Relaxed point defects in Al2AsP (P-4m2)

Each is one defect in a periodic cell, named by the atoms that it adds and removes. Nearby atoms may have rearranged, and its site needn't be the most stable one. Unless it was free, the lattice is the bulk crystal's, which may come from another functional.

One interstitial Ni atom (Al24As12NiP12, charge +2, atomic moments summing to 1.6 μB), relaxed in r2SCAN:
49
Lattice="-3.9431 -7.8862 -5.5773 3.9431 -7.8862 5.5773 -7.8862 3.9431 5.5773" pbc="T T T"
P -1.965 -9.88 -2.775
P -5.994 -5.914 -2.73
Al -1.979 -7.917 -1.454
Al -1.983 -3.921 -1.469
Al -1.983 -11.86 -1.446
Al -5.92 -7.91 -1.42
Al -5.916 -3.903 -1.447
As -3.935 -11.823 0.017
As -7.876 -7.885 0.027
As -3.943 -7.881 0
As -7.933 -3.904 -0.006
As -3.947 -3.943 -0.019
As -0.018 -3.948 -0.014
Al -3.913 -9.852 1.443
Al 0.032 -9.837 1.442
Al -7.916 -5.912 1.45
Al -3.92 -5.905 1.416
Al -0.024 -5.919 1.437
Al -3.897 -1.976 1.421
Al -0.13 -13.8 1.528
Al -7.764 -1.968 1.524
Al 0.02 -1.995 1.458
P -5.909 -5.838 2.738
P -9.862 -1.975 2.719
P -5.909 -9.852 2.848
P -1.948 -9.86 2.766
P -1.982 -5.915 2.797
P 1.952 -5.914 2.778
P -5.834 -1.972 2.823
P -1.95 -1.967 2.786
Al -5.927 -11.943 4.045
Al -5.917 -7.768 4.044
Al -1.95 -7.902 4.105
Al 1.959 -7.856 4.122
Al -1.952 -3.941 4.129
Al -5.893 -3.93 4.168
Al -5.907 -0.016 4.173
As -7.856 -11.802 5.58
Ni -5.917 -9.857 5.599
As -7.848 -7.918 5.577
As -3.974 -7.921 5.557
As 0.003 -7.895 5.572
As -7.89 -3.94 5.557
As -3.911 -3.943 5.591
Al -3.974 -5.916 7.013
Al -0.014 -5.924 6.988
Al -3.966 -1.974 7.042
P -1.984 -5.991 8.324
P -5.906 -5.895 8.372

One interstitial Ni atom (Al24As12NiP12, charge +4, atomic moments summing to 1.5 μB), relaxed in r2SCAN:
49
Lattice="-3.9431 -7.8862 -5.5773 3.9431 -7.8862 5.5773 -7.8862 3.9431 5.5773" pbc="T T T"
P -1.958 -9.886 -2.762
P -5.995 -5.906 -2.726
Al -1.958 -7.923 -1.451
Al -1.966 -3.919 -1.463
Al -1.951 -11.876 -1.45
Al -5.938 -7.902 -1.416
Al -5.945 -3.885 -1.448
As -3.925 -11.831 -0.019
As -7.887 -7.88 0.017
As -3.942 -7.876 -0.029
As -0.014 -3.951 -0.009
As -7.968 -3.881 -0.028
As -3.957 -3.936 -0.047
Al -3.92 -9.856 1.475
Al 0.056 -9.835 1.461
Al -7.933 -5.904 1.453
Al -3.929 -5.899 1.464
Al -0.013 -5.925 1.458
Al -3.898 -1.974 1.474
Al 0.038 -1.998 1.477
Al -0.114 -13.802 1.568
Al -7.775 -1.966 1.553
P -1.942 -9.863 2.745
P -5.928 -5.821 2.723
P -9.857 -1.974 2.747
P -5.918 -9.85 2.828
P -1.979 -5.922 2.794
P 1.962 -5.92 2.779
P -5.841 -1.966 2.824
P -1.941 -1.957 2.783
Al -5.941 -11.949 4.011
Al -5.925 -7.761 4.009
Al -1.969 -7.918 4.104
Al 1.986 -7.854 4.119
Al -1.961 -3.944 4.124
Al -5.892 -3.925 4.166
Al -5.913 -0.013 4.175
As -4.001 -7.939 5.534
As 0.007 -7.894 5.539
As -7.834 -11.786 5.579
Ni -5.91 -9.856 5.584
As -7.818 -7.938 5.574
As -7.879 -3.942 5.554
As -3.913 -3.945 5.574
Al -3.987 -5.921 7.009
Al -0.02 -5.93 7.034
Al -3.969 -1.975 7.039
P -2.002 -6.004 8.308
P -5.895 -5.896 8.383

One interstitial Ni atom (Al24As12NiP12, charge +1, atomic moments summing to 0.8 μB), relaxed in r2SCAN:
49
Lattice="-3.9431 -7.8862 -5.5773 3.9431 -7.8862 5.5773 -7.8862 3.9431 5.5773" pbc="T T T"
P -5.924 -5.921 -2.792
Al -5.894 -3.941 -1.468
Al -1.975 -11.866 -1.393
Al -5.921 -7.888 -1.447
Al -1.969 -7.892 -1.377
Al -1.972 -3.91 -1.392
As -3.955 -7.88 -0.002
As -7.903 -3.94 -0.019
As -3.955 -3.948 0.006
Al -0.02 -13.784 1.447
Al -3.94 -9.854 1.431
Al -0.003 -9.863 1.446
Al -7.86 -5.935 1.433
Al -3.943 -5.916 1.445
Al -3.944 -1.968 1.433
Al -7.85 -1.941 1.427
Al -0.005 -5.915 1.45
Al -0.027 -1.996 1.451
Ni -9.92 -3.933 1.691
P -1.974 -9.857 2.784
P -5.913 -9.844 2.768
P -9.852 -5.943 2.776
P -5.911 -5.91 2.791
P -1.972 -5.913 2.786
P -5.907 -1.974 2.789
P -1.98 -1.97 2.789
P -9.839 -1.936 2.77
Al -5.906 -11.827 4.066
Al -5.909 -7.887 4.123
Al -1.966 -7.884 4.124
Al 1.942 -7.892 4.11
Al -5.91 -3.942 4.131
Al -1.981 -3.945 4.13
Al -5.913 0.004 4.12
As -7.871 -7.881 5.574
As -3.936 -7.879 5.556
As 0.004 -7.89 5.57
As -7.87 -3.945 5.587
As -3.946 -3.941 5.574
As -0.012 -3.936 5.575
As -7.871 -0.011 5.577
As -3.947 -0.001 5.563
Al -3.937 -5.916 6.997
Al 0.001 -5.917 6.997
Al -3.939 -1.968 7
P -1.967 -5.925 8.342
P -5.906 -5.93 8.355
P -5.905 -1.964 8.359
As -3.923 -3.949 11.121

One interstitial Ni atom (Al24As12NiP12, charge +3, atomic moments summing to 1 μB), relaxed in r2SCAN:
49
Lattice="-3.9431 -7.8862 -5.5773 3.9431 -7.8862 5.5773 -7.8862 3.9431 5.5773" pbc="T T T"
P -1.962 -9.884 -2.763
P -5.998 -5.91 -2.728
Al -1.983 -3.916 -1.455
Al -1.968 -11.871 -1.44
Al -5.925 -7.909 -1.415
Al -1.973 -7.922 -1.443
Al -5.924 -3.89 -1.443
As -3.929 -11.829 0.002
As -7.886 -7.88 0.015
As -3.943 -7.877 -0.008
As -7.958 -3.888 -0.025
As -3.954 -3.939 -0.02
As -0.015 -3.949 -0.011
Al -3.911 -9.856 1.437
Al -3.924 -5.904 1.426
Al -3.899 -1.971 1.433
Al 0.049 -9.836 1.461
Al -7.928 -5.906 1.455
Al -0.015 -5.923 1.456
Al -7.775 -1.965 1.549
Al 0.028 -1.996 1.479
Al -0.119 -13.8 1.562
P -5.92 -5.83 2.725
P -9.861 -1.973 2.745
P -5.909 -9.853 2.824
P -1.944 -9.862 2.752
P -1.982 -5.919 2.793
P 1.96 -5.919 2.783
P -5.839 -1.968 2.821
P -1.95 -1.964 2.784
Al -5.935 -11.945 4.017
Al -5.919 -7.768 4.014
Al -1.951 -7.911 4.106
Al 1.967 -7.852 4.13
Al -1.95 -3.946 4.128
Al -5.893 -3.927 4.159
Al -5.913 -0.012 4.167
As -3.993 -7.931 5.537
As -7.839 -11.789 5.578
Ni -5.914 -9.857 5.596
As -7.823 -7.933 5.573
As 0.004 -7.898 5.565
As -7.881 -3.942 5.554
As -3.916 -3.945 5.576
Al -3.982 -5.919 7.014
Al -0.016 -5.926 6.994
Al -3.967 -1.974 7.041
P -1.993 -5.998 8.309
P -5.899 -5.894 8.384

One interstitial Ni atom (Al48As24NiP24), relaxed in r2SCAN:
97
Lattice="0 7.8862 11.1547 7.8862 -11.8293 0 7.8862 11.8293 0" pbc="T T T"
As 7.895 -7.896 0.002
As 3.936 -3.928 0.007
As 7.887 -3.95 0.009
As 11.83 -3.948 0.01
As 7.893 -0.002 0.014
As 11.827 -0.002 0.014
As 3.938 3.93 0.005
As 7.887 3.95 0.004
As 11.832 3.95 0.005
As 7.894 7.896 0.004
Al 7.889 -5.925 1.444
Al 7.887 -1.979 1.448
Al 11.832 -1.977 1.449
Al 7.89 1.978 1.442
Al 11.834 1.977 1.443
Al 3.945 5.904 1.444
Al 7.888 5.923 1.443
Al 11.831 5.925 1.442
Al 7.898 -9.862 1.455
Al 3.935 -1.964 1.462
Al 3.938 1.964 1.456
Al 7.896 9.861 1.457
Ni 2.003 -0.005 1.721
P 5.914 -5.916 2.793
P 9.859 -5.913 2.795
P 5.915 -1.962 2.794
P 9.859 -1.968 2.797
P 1.971 1.997 2.813
P 5.919 1.963 2.789
P 9.861 1.969 2.792
P 13.804 1.961 2.792
P 5.916 5.914 2.794
P 9.859 5.909 2.793
P 9.855 9.829 2.818
P 5.917 9.868 2.795
Al 5.911 -3.939 4.133
Al 9.859 -3.94 4.141
Al 5.914 0.002 4.144
Al 9.861 0.002 4.144
Al 13.807 0.001 4.147
Al 5.915 3.936 4.133
Al 9.86 3.938 4.141
Al 13.807 3.937 4.132
Al 5.921 7.89 4.135
Al 1.977 -0.001 4.173
Al 1.974 3.959 4.154
Al 9.862 7.865 4.155
As 7.882 -3.94 5.578
As 3.952 -0.002 5.592
As 7.886 0.004 5.581
As 11.832 0.004 5.583
As 3.948 3.936 5.582
As 7.884 3.938 5.579
As 11.835 3.94 5.579
As 3.948 7.889 5.578
As 7.887 7.889 5.584
As 11.833 7.888 5.587
As 7.885 11.833 5.591
As 7.885 15.765 5.581
Al 7.888 -5.916 7.012
Al 7.888 -1.968 7.014
Al 3.949 1.967 7.027
Al 7.886 1.971 7.024
Al 11.835 1.972 7.024
Al 3.945 5.914 7.013
Al 7.888 5.911 7.016
Al 11.834 5.911 7.019
Al 3.945 9.861 7.016
Al 7.888 9.861 7.022
Al 11.832 9.859 7.027
Al 7.887 13.799 7.028
P 5.921 -1.971 8.373
P 9.858 -1.965 8.364
P 5.917 1.975 8.379
P 9.859 1.977 8.369
P 1.972 5.908 8.362
P 5.914 5.913 8.369
P 9.859 5.911 8.367
P 13.806 5.91 8.37
P 5.913 9.857 8.372
P 9.858 9.855 8.372
P 5.916 13.803 8.378
P 9.86 13.798 8.372
Al 5.921 0 9.722
Al 9.861 0.005 9.713
Al 1.974 3.94 9.715
Al 5.913 3.945 9.727
Al 9.86 3.943 9.722
Al 13.805 3.943 9.727
Al 1.976 7.885 9.689
Al 5.944 7.884 9.708
Al 9.861 7.882 9.715
Al 13.78 7.884 9.708
Al 5.912 11.829 9.722
Al 9.861 11.828 9.719
As 7.89 -3.942 11.144
As 3.948 7.883 11.139
